Relaxed structures from a DFT study of PH3 adsorbed on bare Mo(110)

They can include metastable forms and reference structures, such as a clean host or a free molecule. Learned potentials proposed many of the starting structures, and made any amorphous part.

A slab (H3Mo64P), relaxed in RPBE with the first 32 atoms held:
68
Lattice="10.9969 0 0 -3.6656 10.3679 0 0 0 24.2328" pbc="T T F"
Mo 0.917 1.297 5.049
Mo 3.665 1.297 5.049
Mo 6.415 1.297 5.049
Mo 9.164 1.297 5.049
Mo 0 3.888 5.049
Mo 2.749 3.888 5.049
Mo 5.499 3.888 5.049
Mo 8.247 3.888 5.049
Mo -0.917 6.48 5.049
Mo 1.833 6.48 5.049
Mo 4.582 6.48 5.049
Mo 7.331 6.48 5.049
Mo -1.833 9.072 5.049
Mo 0.917 9.072 5.049
Mo 3.665 9.072 5.049
Mo 6.415 9.072 5.049
Mo 0 0 7.293
Mo 2.749 0 7.293
Mo 5.499 0 7.293
Mo 8.247 0 7.293
Mo -0.917 2.592 7.293
Mo 1.833 2.592 7.293
Mo 4.582 2.592 7.293
Mo 7.331 2.592 7.293
Mo -1.833 5.184 7.293
Mo 0.917 5.184 7.293
Mo 3.665 5.184 7.293
Mo 6.415 5.184 7.293
Mo -2.749 7.776 7.293
Mo 0 7.776 7.293
Mo 2.749 7.776 7.293
Mo 5.499 7.776 7.293
Mo 3.649 1.27 9.514
Mo -0.007 3.885 9.53
Mo 5.501 3.888 9.535
Mo 7.348 6.507 9.513
Mo -1.833 9.072 9.532
Mo 0.921 9.065 9.549
Mo 3.664 9.081 9.535
Mo 6.41 9.081 9.549
Mo 0.905 1.3 9.553
Mo 6.406 1.299 9.56
Mo 9.148 1.309 9.557
Mo 2.754 3.881 9.565
Mo 8.244 3.896 9.561
Mo -0.907 6.476 9.553
Mo 1.849 6.467 9.558
Mo 4.59 6.474 9.562
Mo 8.219 0.015 11.694
Mo 10.976 -0.001 11.691
Mo 4.543 2.53 11.738
Mo 1.796 2.598 11.696
Mo 10.052 2.618 11.69
Mo -1.781 5.186 11.7
Mo 0.943 5.175 11.721
Mo 6.45 5.252 11.739
Mo -0.017 7.805 11.69
Mo 2.757 7.753 11.723
Mo 5.473 7.798 11.685
Mo 8.235 7.799 11.7
Mo -0.914 10.346 11.696
Mo 1.86 10.327 11.693
Mo 7.3 2.603 11.783
Mo 3.723 5.155 11.802
H 3.069 1.63 12.804
H 2.376 6.1 12.848
H 7.937 6.141 12.81
P 5.519 3.873 13.465
